Relaxed structures: P-31m Ta2N(11-2-1) on P4/mmm TiAlN2(001) [rock salt (100)]

2 cells of Ta2N(11-2-1) on 12 of TiAlN2(001), with [1-100] along [100]; the film is strained by +4.7% and −4.1% in the plane and +0.0% along its normal. The learned potential PET-MAD placed the film on the substrate, for up to three pairs of terminations. DFT then relaxed up to 6 Å on each side of the interface, with the rest of the substrate held and the rest of the film rigid, and the same atoms of each slab alone.

The interface (36 Al, 102 N, 60 Ta and 36 Ti atoms), relaxed in r2SCAN+rVV10:
234
Lattice="8.7701 0 0 0 11.6935 0 0 0 36" pbc="T T F"
N 1.457 1.462 6.529
N 4.38 1.462 6.529
N 7.304 1.462 6.529
N 1.457 4.386 6.529
N 4.38 4.386 6.529
N 7.304 4.386 6.529
N 1.457 7.309 6.529
N 4.38 7.309 6.529
N 7.304 7.309 6.529
N 1.457 10.232 6.529
N 4.38 10.232 6.529
N 7.304 10.232 6.529
Al 0 0.003 6.616
Al 2.923 0.003 6.616
Al 5.846 0.003 6.616
Al 0 2.926 6.616
Al 2.923 2.926 6.616
Al 5.846 2.926 6.616
Al 0 5.849 6.616
Al 2.923 5.849 6.616
Al 5.846 5.849 6.616
Al 0 8.773 6.616
Al 2.923 8.773 6.616
Al 5.846 8.773 6.616
N -0.001 0 8.694
N 2.923 0 8.694
N 5.846 0 8.694
Ti 1.461 1.462 8.687
Ti 4.385 1.462 8.687
Ti 7.308 1.462 8.687
N -0.001 2.923 8.694
N 2.923 2.923 8.694
N 5.846 2.923 8.694
Ti 1.461 4.385 8.687
Ti 4.385 4.385 8.687
Ti 7.308 4.385 8.687
N -0.001 5.846 8.694
N 2.923 5.846 8.694
N 5.846 5.846 8.694
Ti 1.461 7.308 8.687
Ti 4.385 7.308 8.687
Ti 7.308 7.308 8.687
N -0.001 8.77 8.694
N 2.923 8.77 8.694
N 5.846 8.77 8.694
Ti 1.461 10.232 8.687
Ti 4.385 10.232 8.687
Ti 7.308 10.232 8.687
Al 0 0 10.772
Al 2.923 0 10.772
Al 5.847 0 10.772
N 1.462 1.462 10.772
N 4.385 1.462 10.772
N 7.308 1.462 10.772
Al 0 2.923 10.772
Al 2.923 2.923 10.772
Al 5.847 2.923 10.772
N 1.462 4.385 10.772
N 4.385 4.385 10.772
N 7.308 4.385 10.772
Al 0 5.847 10.772
Al 2.923 5.847 10.772
Al 5.847 5.847 10.772
N 1.462 7.308 10.772
N 4.385 7.308 10.772
N 7.308 7.308 10.772
Al 0 8.77 10.772
Al 2.923 8.77 10.772
Al 5.847 8.77 10.772
N 1.462 10.232 10.772
N 4.385 10.232 10.772
N 7.308 10.232 10.772
N 5.838 2.92 12.85
N 8.76 2.921 12.849
N 2.913 5.843 12.848
N 5.836 5.843 12.842
N 8.758 5.845 12.844
N 2.933 8.768 12.849
N 5.855 8.767 12.85
N 0.01 11.69 12.847
N 2.936 11.692 12.844
N 5.857 11.69 12.842
Ti 1.461 1.458 12.861
Ti 4.39 1.455 12.865
Ti 7.308 1.458 12.863
N 2.914 2.922 12.851
Ti 1.439 4.387 12.858
Ti 4.373 4.384 12.861
Ti 7.29 4.383 12.86
Ti 1.462 7.304 12.861
Ti 4.386 7.305 12.863
Ti 7.304 7.301 12.865
N 0.009 8.769 12.851
Ti 1.484 10.234 12.858
Ti 4.404 10.229 12.86
Ti 7.32 10.231 12.861
N 4.395 1.447 14.937
N 1.466 1.455 14.936
N 7.312 1.452 14.943
N 1.392 4.394 14.939
N 4.33 4.381 14.944
N 7.248 4.382 14.947
N 1.457 7.301 14.937
N 4.381 7.298 14.943
N 7.298 7.294 14.937
N 1.531 10.241 14.939
N 4.445 10.228 14.947
N 7.363 10.228 14.944
Al 2.879 2.93 14.972
Al 5.811 2.918 15.003
Al 8.721 2.922 14.994
Al 2.877 5.843 14.987
Al 5.792 5.83 15.004
Al 8.718 5.837 14.991
Al 0.044 8.776 14.972
Al 2.973 8.769 14.994
Al 5.882 8.765 15.003
Al 0.046 11.69 14.987
Al 2.975 11.684 14.991
Al 5.902 11.677 15.004
N 2.84 2.93 16.903
N 0.083 8.777 16.904
N 5.784 2.918 16.979
N 8.692 2.941 16.956
N 2.822 5.831 16.966
N 5.769 5.819 16.992
N 8.679 5.825 17.009
N 3.002 8.788 16.957
N 5.909 8.765 16.979
N 0.101 11.678 16.966
N 3.015 11.672 17.009
N 5.924 11.666 16.992
Ti 1.469 1.461 17.147
Ti 4.388 1.466 17.126
Ti 1.454 7.308 17.147
Ti 7.306 7.313 17.126
Ti 7.337 1.42 17.18
Ti 1.336 4.404 17.156
Ti 4.229 4.385 17.191
Ti 7.159 4.376 17.203
Ti 4.356 7.266 17.18
Ti 4.534 10.223 17.203
Ti 7.464 10.232 17.191
Ti 1.587 10.251 17.157
Ta 2.611 2.97 19.115
Ta 0.311 8.817 19.115
Ta 5.519 2.734 19.246
Ta 8.478 2.762 19.231
N 6.976 4.323 19.241
Ta 3.215 8.608 19.231
Ta 6.174 8.581 19.247
N 4.717 10.169 19.241
Ta 6.264 0.013 19.322
Ta 0.337 0.057 19.338
N 1.035 4.433 19.279
Ta 2.587 5.902 19.338
Ta 5.43 5.859 19.322
N 1.888 10.28 19.28
Ta 3.349 0.146 19.383
Ta 8.345 5.993 19.383
N 3.767 2.071 20.475
N 7.927 7.918 20.475
Ta 0.885 4.159 21.442
Ta 6.76 4.215 21.363
Ta 2.038 10.004 21.444
Ta 4.934 10.063 21.363
Ta 3.824 4.068 21.491
N 2.354 5.717 21.546
Ta 7.869 9.915 21.491
N 0.571 11.564 21.544
N 5.159 5.678 21.576
N 6.535 11.525 21.578
Ta 2.102 1.435 21.72
Ta 7.94 1.471 21.727
Ta 0.825 7.283 21.718
Ta 3.755 7.318 21.727
Ta 5.07 1.319 21.823
Ta 6.627 7.164 21.824
N 8.085 3.443 22.755
N 3.611 9.289 22.755
Ta 2.242 5.471 23.713
Ta 0.682 11.323 23.711
Ta 5.159 5.42 23.759
Ta 8.095 5.395 23.767
Ta 3.599 11.242 23.767
Ta 6.534 11.263 23.762
N 5.073 1.148 23.933
N 2.207 1.176 23.882
N 0.724 7.02 23.878
N 6.628 6.997 23.936
Ta 0.74 2.733 24.098
Ta 6.581 2.73 24.105
Ta 3.664 2.783 24.086
Ta 2.196 8.577 24.105
Ta 5.125 8.58 24.098
Ta 8.049 8.63 24.086
N 3.656 4.719 25.071
N 8.041 10.565 25.071
Ta 2.187 0.888 26.048
Ta 5.124 0.898 26.046
Ta 0.739 6.744 26.046
Ta 6.572 6.734 26.048
Ta 8.041 0.792 26.086
Ta 3.656 6.639 26.086
N 0.713 2.424 26.255
N 6.612 2.428 26.256
N 2.227 8.275 26.256
N 5.098 8.271 26.255
Ta 2.207 3.969 26.417
Ta 5.126 3.981 26.414
Ta 0.741 9.828 26.414
Ta 6.592 9.816 26.417
Ta 8.052 4.036 26.457
Ta 3.667 9.883 26.457
N 3.663 0.223 27.362
N 8.048 6.069 27.362
Ta 3.665 2.231 28.294
Ta 8.05 8.078 28.294
Ta 0.741 2.186 28.404
Ta 6.591 2.186 28.398
Ta 2.206 8.033 28.398
Ta 5.126 8.033 28.404
Ta 0.762 5.302 28.591
Ta 6.576 5.297 28.597
Ta 2.191 11.144 28.597
Ta 5.147 11.148 28.591
N 2.191 3.763 28.733
N 5.142 3.756 28.727
Ta 3.672 5.4 28.7
N 0.757 9.603 28.727
N 6.576 9.61 28.733
Ta 8.057 11.247 28.7
N 8.05 1.364 29.523
N 3.665 7.21 29.523

The strained slab of P-31m Ta2N(11-2-1) alone (30 N and 60 Ta atoms), relaxed in r2SCAN+rVV10:
90
Lattice="8.7701 0 0 0 11.6935 0 0 0 24" pbc="T T F"
N 0.758 4.312 6.748
N 6.542 4.314 6.748
N 2.157 10.16 6.748
N 5.144 10.159 6.748
Ta 2.115 2.715 6.946
Ta 5.184 2.717 6.944
Ta 8.034 2.707 6.939
Ta 0.799 8.563 6.944
Ta 3.649 8.553 6.939
Ta 6.5 8.562 6.946
Ta 6.577 0.049 7.16
Ta 0.726 0.05 7.16
Ta 8.036 5.784 7.182
Ta 2.192 5.896 7.16
Ta 5.111 5.897 7.16
Ta 3.651 11.631 7.182
N 3.652 1.959 8.103
N 8.037 7.806 8.103
Ta 3.651 3.99 9.131
Ta 0.726 4.116 9.087
Ta 6.575 4.113 9.088
Ta 8.036 9.836 9.131
Ta 2.19 9.96 9.088
Ta 5.111 9.962 9.087
N 2.255 5.649 9.253
N 5.048 5.649 9.251
N 0.663 11.496 9.251
N 6.64 11.496 9.253
Ta 2.191 1.318 9.479
Ta 5.116 1.32 9.478
Ta 8.037 1.433 9.456
Ta 0.731 7.167 9.478
Ta 6.576 7.165 9.479
Ta 3.652 7.28 9.456
N 8.038 3.387 10.438
N 3.653 9.234 10.438
Ta 2.19 5.366 11.417
Ta 5.112 5.371 11.415
Ta 0.727 11.218 11.415
Ta 6.575 11.213 11.417
Ta 8.036 5.342 11.451
Ta 3.651 11.188 11.451
N 2.215 1.103 11.608
N 5.095 1.1 11.604
N 0.71 6.947 11.604
N 6.6 6.95 11.608
Ta 0.737 2.674 11.784
Ta 3.661 2.724 11.772
Ta 6.578 2.671 11.79
Ta 2.193 8.518 11.79
Ta 5.122 8.521 11.784
Ta 8.046 8.571 11.772
N 3.653 4.66 12.757
N 8.038 10.507 12.757
Ta 2.184 0.829 13.734
Ta 5.121 0.839 13.731
Ta 0.736 6.685 13.731
Ta 6.569 6.676 13.734
Ta 8.038 0.733 13.771
Ta 3.653 6.58 13.771
N 0.71 2.365 13.94
N 6.609 2.369 13.942
N 2.224 8.216 13.942
N 5.095 8.212 13.94
Ta 2.204 3.91 14.103
Ta 5.123 3.922 14.099
Ta 8.049 3.977 14.142
Ta 0.738 9.769 14.099
Ta 3.664 9.824 14.142
Ta 6.589 9.757 14.103
N 3.66 0.164 15.048
N 8.045 6.011 15.048
Ta 3.662 2.172 15.979
Ta 8.047 8.019 15.979
Ta 0.738 2.127 16.09
Ta 6.588 2.127 16.083
Ta 2.203 7.974 16.083
Ta 5.123 7.974 16.09
Ta 0.759 5.243 16.277
Ta 6.573 5.238 16.282
Ta 2.188 11.085 16.282
Ta 5.144 11.089 16.277
N 2.188 3.704 16.418
N 5.139 3.697 16.412
Ta 3.669 5.341 16.385
N 0.754 9.544 16.412
N 6.573 9.551 16.418
Ta 8.054 11.188 16.385
N 8.047 1.305 17.208
N 3.662 7.152 17.208

The interface (36 Al, 102 N, 60 Ta and 36 Ti atoms), relaxed in r2SCAN+rVV10:
234
Lattice="8.7701 0 0 0 11.6935 0 0 0 35.84" pbc="T T F"
N 1.457 1.462 6.739
N 4.38 1.462 6.739
N 7.304 1.462 6.739
N 1.457 4.386 6.739
N 4.38 4.386 6.739
N 7.304 4.386 6.739
N 1.457 7.309 6.739
N 4.38 7.309 6.739
N 7.304 7.309 6.739
N 1.457 10.232 6.739
N 4.38 10.232 6.739
N 7.304 10.232 6.739
Al 0 0.003 6.826
Al 2.923 0.003 6.826
Al 5.846 0.003 6.826
Al 0 2.926 6.826
Al 2.923 2.926 6.826
Al 5.846 2.926 6.826
Al 0 5.849 6.826
Al 2.923 5.849 6.826
Al 5.846 5.849 6.826
Al 0 8.773 6.826
Al 2.923 8.773 6.826
Al 5.846 8.773 6.826
N -0.001 0 8.903
N 2.923 0 8.903
N 5.846 0 8.903
Ti 1.461 1.462 8.897
Ti 4.385 1.462 8.897
Ti 7.308 1.462 8.897
N -0.001 2.923 8.903
N 2.923 2.923 8.903
N 5.846 2.923 8.903
Ti 1.461 4.385 8.897
Ti 4.385 4.385 8.897
Ti 7.308 4.385 8.897
N -0.001 5.846 8.903
N 2.923 5.846 8.903
N 5.846 5.846 8.903
Ti 1.461 7.308 8.897
Ti 4.385 7.308 8.897
Ti 7.308 7.308 8.897
N -0.001 8.77 8.903
N 2.923 8.77 8.903
N 5.846 8.77 8.903
Ti 1.461 10.232 8.897
Ti 4.385 10.232 8.897
Ti 7.308 10.232 8.897
Al 0 0 10.982
Al 2.923 0 10.982
Al 5.847 0 10.982
N 1.462 1.462 10.982
N 4.385 1.462 10.982
N 7.308 1.462 10.982
Al 0 2.923 10.982
Al 2.923 2.923 10.982
Al 5.847 2.923 10.982
N 1.462 4.385 10.982
N 4.385 4.385 10.982
N 7.308 4.385 10.982
Al 0 5.847 10.982
Al 2.923 5.847 10.982
Al 5.847 5.847 10.982
N 1.462 7.308 10.982
N 4.385 7.308 10.982
N 7.308 7.308 10.982
Al 0 8.77 10.982
Al 2.923 8.77 10.982
Al 5.847 8.77 10.982
N 1.462 10.232 10.982
N 4.385 10.232 10.982
N 7.308 10.232 10.982
N 5.836 0.008 13.041
N 8.758 0.002 13.04
N 2.916 2.923 13.042
N 0.012 5.849 13.04
N 5.865 5.838 13.047
N 2.934 5.854 13.041
N 5.854 8.77 13.042
N 2.905 11.684 13.047
Ti 4.339 1.444 13.078
Ti 7.308 1.432 13.079
Ti 1.449 1.474 13.085
N 5.842 2.923 13.064
N 8.756 2.923 13.06
Ti 1.473 4.378 13.093
Ti 4.361 4.401 13.081
Ti 7.334 4.414 13.082
Ti 1.462 7.278 13.079
Ti 4.431 7.29 13.078
Ti 7.321 7.321 13.085
N 0.014 8.77 13.06
N 2.928 8.77 13.065
Ti 4.409 10.248 13.081
Ti 7.297 10.225 13.092
Ti 1.435 10.26 13.082
N 4.283 1.439 15.141
N 7.274 1.414 15.143
Al 5.788 2.909 15.067
N 4.363 4.393 15.141
N 7.368 4.433 15.14
N 1.496 7.261 15.143
N 4.487 7.286 15.141
Al 2.982 8.755 15.067
N 4.407 10.239 15.141
N 1.401 10.28 15.139
Al 2.876 0.018 15.239
Al 8.704 0.021 15.241
N 1.403 1.484 15.188
Al 8.743 2.911 15.245
N 1.483 4.38 15.185
Al 0.066 5.868 15.241
Al 5.893 5.864 15.239
N 7.367 7.331 15.188
Al 0.027 8.758 15.245
N 7.287 10.226 15.185
Al 2.888 2.925 15.28
Al 2.999 5.842 15.262
Al 5.882 8.772 15.28
Al 5.771 11.689 15.262
N 5.774 2.866 16.868
N 2.996 8.713 16.869
N 2.836 0.04 17.185
N 8.696 2.916 17.233
N 3.068 5.827 17.228
N 5.934 5.887 17.186
N 0.074 8.763 17.234
N 5.702 11.674 17.228
N 8.653 0.046 17.258
N 2.852 2.922 17.331
Ti 7.366 4.421 17.315
N 0.116 5.893 17.259
N 5.918 8.768 17.331
Ti 1.404 10.269 17.315
Ti 7.094 1.502 17.428
Ti 1.51 4.418 17.428
Ti 1.675 7.349 17.429
Ti 7.259 10.265 17.427
Ti 1.311 1.457 17.516
Ti 4.281 1.52 17.468
Ti 4.515 4.326 17.505
Ti 7.458 7.304 17.516
Ti 4.489 7.367 17.469
Ti 4.255 10.173 17.504
N 6.461 3.872 18.891
N 2.308 9.719 18.892
Ta 5.478 0.092 19.476
Ta 3.291 5.939 19.477
N 0.983 1.527 19.644
Ta 0.434 5.754 19.593
N 7.786 7.372 19.643
Ta 8.334 11.601 19.591
N 3.808 1.457 19.73
Ta 6.323 5.738 19.661
N 4.962 7.304 19.733
Ta 2.446 11.586 19.66
Ta 8.196 3.032 19.784
Ta 2.406 3.117 19.779
Ta 0.573 8.879 19.783
Ta 6.365 8.964 19.779
Ta 5.206 2.961 20.059
Ta 3.565 8.809 20.059
N 2.117 5.036 20.875
N 6.654 10.884 20.873
Ta 0.838 1.312 21.809
Ta 7.932 7.163 21.808
Ta 3.75 1.206 21.91
Ta 6.705 1.162 21.923
Ta 2.064 7.009 21.923
Ta 5.018 7.05 21.913
N 8.038 2.812 22.005
N 0.735 8.66 22.008
N 5.208 2.802 22.123
N 3.566 8.648 22.12
Ta 0.758 4.303 22.233
Ta 3.685 4.395 22.215
Ta 6.641 4.436 22.219
Ta 5.092 10.241 22.217
Ta 8.018 10.152 22.23
Ta 2.135 10.283 22.221
N 2.205 0.556 23.222
N 6.576 6.404 23.222
Ta 2.189 2.498 24.213
Ta 5.109 2.548 24.196
Ta 8.042 2.551 24.193
Ta 6.574 8.345 24.213
Ta 0.724 8.395 24.196
Ta 3.657 8.398 24.193
N 0.754 4.118 24.383
N 3.643 4.115 24.377
N 5.139 9.965 24.383
N 8.028 9.962 24.377
Ta 2.211 5.734 24.549
Ta 6.596 11.581 24.549
Ta 5.127 5.681 24.567
Ta 8.056 5.684 24.561
Ta 0.742 11.527 24.567
Ta 3.671 11.53 24.561
N 6.587 1.819 25.533
N 2.202 7.665 25.533
Ta 0.744 3.846 26.507
Ta 6.588 3.756 26.515
Ta 3.659 3.855 26.503
Ta 2.203 9.603 26.515
Ta 5.129 9.692 26.507
Ta 8.044 9.702 26.503
N 5.17 5.389 26.742
N 8.018 5.388 26.74
N 0.785 11.236 26.742
N 3.633 11.235 26.74
Ta 5.125 1.092 26.881
Ta 8.067 1.099 26.878
Ta 2.212 1.189 26.887
Ta 0.74 6.939 26.881
Ta 3.682 6.946 26.878
Ta 6.598 7.035 26.887
N 2.209 3.189 27.844
N 6.594 9.035 27.844
Ta 5.123 5.123 28.82
Ta 8.07 5.127 28.825
Ta 2.212 5.216 28.758
Ta 0.738 10.97 28.82
Ta 3.685 10.974 28.825
Ta 6.598 11.063 28.758
Ta 6.609 2.468 29.007
Ta 2.224 8.315 29.007
Ta 0.74 2.466 29.131
Ta 3.693 2.478 29.122
Ta 5.125 8.313 29.131
Ta 8.078 8.325 29.122
N 5.097 0.91 29.188
N 8.101 0.898 29.186
N 3.716 6.745 29.186
N 0.712 6.756 29.188

The strained slab of P-31m Ta2N(11-2-1) alone (30 N and 60 Ta atoms), relaxed in r2SCAN+rVV10:
90
Lattice="8.7701 0 0 0 11.6935 0 0 0 24" pbc="T T F"
N 6.577 3.759 6.753
N 2.192 9.606 6.753
N 0.708 1.424 7.564
N 3.671 1.422 7.563
Ta 6.572 5.616 7.606
N 5.093 7.271 7.564
N 8.057 7.269 7.563
Ta 2.187 11.463 7.606
Ta 0.634 5.67 7.813
Ta 3.742 5.673 7.809
Ta 5.019 11.517 7.813
Ta 8.127 11.519 7.809
Ta 5.118 3.015 7.883
Ta 8.034 3.016 7.884
Ta 0.733 8.862 7.883
Ta 3.649 8.863 7.884
Ta 2.191 2.893 7.983
Ta 6.576 8.74 7.983
N 2.192 4.919 8.939
N 6.577 10.765 8.939
Ta 6.575 1.111 9.908
Ta 0.742 1.23 9.88
Ta 3.638 1.237 9.878
Ta 2.19 6.958 9.908
Ta 5.127 7.077 9.88
Ta 8.023 7.084 9.878
N 5.175 2.754 10.037
N 7.981 2.751 10.035
N 0.79 8.6 10.037
N 3.596 8.598 10.035
Ta 6.58 4.378 10.197
Ta 2.195 10.225 10.197
Ta 0.739 4.246 10.28
Ta 3.651 4.25 10.278
Ta 5.124 10.093 10.28
Ta 8.036 10.097 10.278
N 2.197 0.474 11.228
N 6.582 6.321 11.228
Ta 2.189 2.42 12.229
Ta 5.108 2.47 12.212
Ta 8.042 2.473 12.209
Ta 0.723 8.316 12.212
Ta 3.656 8.32 12.209
Ta 6.574 8.267 12.229
N 0.753 4.04 12.399
N 3.642 4.037 12.393
N 5.138 9.887 12.399
N 8.027 9.883 12.393
Ta 5.127 5.602 12.583
Ta 8.056 5.605 12.577
Ta 2.21 5.655 12.565
Ta 0.742 11.449 12.583
Ta 3.67 11.452 12.577
Ta 6.595 11.502 12.565
N 6.587 1.74 13.549
N 2.201 7.587 13.549
Ta 6.587 3.678 14.531
Ta 0.743 3.767 14.523
Ta 3.658 3.777 14.519
Ta 2.202 9.525 14.531
Ta 5.128 9.614 14.523
Ta 8.043 9.623 14.519
N 5.169 5.311 14.758
N 8.017 5.31 14.756
N 0.784 11.158 14.758
N 3.632 11.157 14.756
Ta 5.124 1.014 14.897
Ta 8.066 1.021 14.894
Ta 2.212 1.11 14.904
Ta 0.739 6.86 14.897
Ta 3.681 6.868 14.894
Ta 6.597 6.957 14.904
N 2.208 3.11 15.86
N 6.593 8.957 15.86
Ta 5.122 5.045 16.836
Ta 8.069 5.049 16.841
Ta 2.212 5.138 16.775
Ta 0.737 10.892 16.836
Ta 3.684 10.895 16.841
Ta 6.597 10.984 16.775
Ta 6.608 2.39 17.023
Ta 2.223 8.237 17.023
Ta 0.739 2.388 17.147
Ta 3.692 2.4 17.139
Ta 5.125 8.235 17.147
Ta 8.078 8.246 17.139
N 5.096 0.831 17.204
N 8.1 0.82 17.202
N 0.711 6.678 17.204
N 3.715 6.667 17.202

The interface (36 Al, 102 N, 60 Ta and 36 Ti atoms), relaxed in r2SCAN+rVV10:
234
Lattice="8.7701 0 0 0 11.6935 0 0 0 35.84" pbc="T T F"
N 2.918 -0.001 6.869
N 5.842 -0.001 6.869
N 8.765 -0.001 6.869
Ti 1.457 1.46 6.919
Ti 4.38 1.46 6.919
Ti 7.303 1.46 6.919
N 2.918 2.923 6.869
N 5.842 2.923 6.869
N 8.765 2.923 6.869
Ti 1.457 4.384 6.919
Ti 4.38 4.384 6.919
Ti 7.303 4.384 6.919
N 2.918 5.846 6.869
N 5.842 5.846 6.869
N 8.765 5.846 6.869
Ti 1.457 7.307 6.919
Ti 4.38 7.307 6.919
Ti 7.303 7.307 6.919
N 2.918 8.77 6.869
N 5.842 8.77 6.869
N 8.765 8.77 6.869
Ti 1.457 10.231 6.919
Ti 4.38 10.231 6.919
Ti 7.303 10.231 6.919
Al 0 0 8.926
Al 2.924 0 8.926
Al 5.847 0 8.926
N 1.46 1.462 8.926
N 4.384 1.462 8.926
N 7.307 1.462 8.926
Al 0 2.924 8.926
Al 2.924 2.924 8.926
Al 5.847 2.924 8.926
N 1.46 4.385 8.926
N 4.384 4.385 8.926
N 7.307 4.385 8.926
Al 0 5.847 8.926
Al 2.924 5.847 8.926
Al 5.847 5.847 8.926
N 1.46 7.309 8.926
N 4.384 7.309 8.926
N 7.307 7.309 8.926
Al 0 8.77 8.926
Al 2.924 8.77 8.926
Al 5.847 8.77 8.926
N 1.46 10.232 8.926
N 4.384 10.232 8.926
N 7.307 10.232 8.926
N 0 0 11.005
N 2.923 0 11.005
N 5.847 0 11.005
Ti 1.462 1.462 11.005
Ti 4.385 1.462 11.005
Ti 7.308 1.462 11.005
N 0 2.923 11.005
N 2.923 2.923 11.005
N 5.847 2.923 11.005
Ti 1.462 4.385 11.005
Ti 4.385 4.385 11.005
Ti 7.308 4.385 11.005
N 0 5.847 11.005
N 2.923 5.847 11.005
N 5.847 5.847 11.005
Ti 1.462 7.308 11.005
Ti 4.385 7.308 11.005
Ti 7.308 7.308 11.005
N 0 8.77 11.005
N 2.923 8.77 11.005
N 5.847 8.77 11.005
Ti 1.462 10.232 11.005
Ti 4.385 10.232 11.005
Ti 7.308 10.232 11.005
Al 2.903 0.005 13.101
N 1.442 1.47 13.101
N 4.366 1.464 13.1
N 7.292 1.459 13.094
Al 0 2.923 13.109
Al 2.916 2.93 13.116
Al 5.842 2.917 13.116
N 1.475 4.384 13.101
N 4.398 4.384 13.095
N 7.322 4.371 13.098
Al 0.03 5.838 13.104
Al 5.87 5.841 13.103
Al 2.944 5.851 13.101
N 1.481 7.311 13.1
N 4.405 7.316 13.101
N 7.325 7.306 13.094
Al 0.005 8.764 13.116
Al 2.931 8.777 13.116
Al 5.847 8.77 13.109
N 1.449 10.231 13.095
N 4.372 10.23 13.101
N 7.295 10.218 13.098
Al 5.817 11.685 13.104
Al 8.747 11.688 13.103
N 5.889 5.835 15.15
N 8.728 11.682 15.15
N 2.868 0.016 15.157
Ti 4.325 1.434 15.216
Ti 7.269 1.412 15.196
Ti 1.414 1.478 15.211
N 2.923 2.93 15.184
N 5.834 2.912 15.183
N 8.761 2.913 15.199
Ti 1.497 4.404 15.248
Ti 4.399 4.414 15.204
Ti 7.367 4.382 15.212
N 0.043 5.84 15.152
N 2.979 5.863 15.157
Ti 1.522 7.28 15.216
Ti 4.433 7.325 15.211
Ti 7.348 7.259 15.196
N 0.013 8.758 15.183
N 2.924 8.777 15.184
N 5.856 8.76 15.199
Ti 7.25 10.228 15.212
Ti 1.448 10.261 15.204
Ti 4.35 10.251 15.248
N 5.804 11.687 15.152
Al 5.808 2.882 17.196
Al 0.04 8.729 17.196
Al 2.727 0.093 17.341
N 7.172 1.347 17.275
N 1.281 1.444 17.332
N 4.213 1.476 17.316
Al 8.671 2.805 17.344
N 7.407 4.32 17.293
N 1.656 4.502 17.275
N 4.499 4.462 17.271
Al 6.011 5.804 17.343
Al 3.121 5.94 17.342
N 7.445 7.194 17.276
N 1.634 7.322 17.315
N 4.566 7.291 17.332
Al 5.946 8.652 17.343
N 7.211 10.166 17.292
N 1.348 10.309 17.271
N 4.191 10.349 17.275
Al 8.606 11.651 17.341
Al 2.931 2.974 17.367
Al 0.146 5.816 17.402
Al 2.916 8.82 17.367
Al 5.701 11.662 17.401
N 5.817 2.866 19.031
N 0.031 8.713 19.032
N 2.557 0.171 19.429
Ta 1.749 4.446 19.417
N 6.205 5.768 19.368
N 3.291 6.018 19.43
Ta 4.098 10.292 19.416
N 8.412 11.616 19.368
Ta 7.609 4.107 19.566
Ta 4.617 4.392 19.635
Ta 7.007 9.954 19.564
Ta 1.229 10.241 19.632
Ta 6.858 1.312 19.745
Ta 0.977 1.653 19.719
Ta 4.005 1.665 19.747
Ta 7.761 7.158 19.745
Ta 1.845 7.514 19.748
Ta 4.87 7.5 19.72
N 0.607 3.538 20.8
N 5.242 9.386 20.798
Ta 6.393 5.638 21.687
Ta 8.226 11.479 21.686
Ta 0.564 5.509 21.812
Ta 3.482 5.653 21.782
Ta 5.282 11.356 21.812
Ta 2.365 11.503 21.779
N 3.81 1.349 21.908
N 6.611 1.28 21.937
N 8.01 7.129 21.94
N 2.041 7.195 21.905
Ta 8.087 2.764 22.148
Ta 2.268 2.905 22.082
Ta 5.191 2.933 22.119
Ta 6.537 8.614 22.146
Ta 0.661 8.779 22.121
Ta 3.586 8.751 22.084
N 5.068 4.91 23.09
N 0.79 10.757 23.09
Ta 0.728 0.992 24.09
Ta 3.648 1.042 24.073
Ta 6.581 1.045 24.07
Ta 5.113 6.839 24.09
Ta 2.196 6.892 24.07
Ta 8.033 6.888 24.073
N 2.182 2.608 24.253
N 8.063 2.612 24.26
N 3.678 8.459 24.26
N 6.566 8.455 24.253
Ta 0.75 4.227 24.426
Ta 3.666 4.174 24.444
Ta 6.595 4.177 24.438
Ta 2.21 10.024 24.438
Ta 8.051 10.021 24.444
Ta 5.135 10.074 24.426
N 5.126 0.312 25.41
N 0.741 6.159 25.41
Ta 5.127 2.25 26.392
Ta 2.197 2.349 26.38
Ta 8.053 2.339 26.384
Ta 0.742 8.097 26.392
Ta 3.668 8.186 26.384
Ta 6.582 8.195 26.38
N 3.708 3.883 26.618
N 6.557 3.882 26.617
N 2.171 9.729 26.617
N 8.094 9.729 26.618
Ta 2.221 5.439 26.755
Ta 8.049 5.432 26.758
Ta 5.136 5.529 26.764
Ta 3.664 11.279 26.758
Ta 6.606 11.286 26.755
Ta 0.751 11.376 26.764
N 0.748 1.682 27.721
N 5.133 7.529 27.721
Ta 0.751 3.709 28.635
Ta 5.136 9.556 28.635
Ta 3.662 3.617 28.697
Ta 6.609 3.621 28.701
Ta 2.224 9.467 28.701
Ta 8.047 9.463 28.697
Ta 5.148 0.962 28.884
Ta 0.763 6.809 28.884
Ta 2.232 0.971 28.999
Ta 8.049 0.96 29.007
Ta 3.664 6.807 29.007
Ta 6.617 6.818 28.999
N 2.254 5.239 29.063
N 8.021 5.25 29.064
N 3.636 11.097 29.064
N 6.639 11.085 29.063
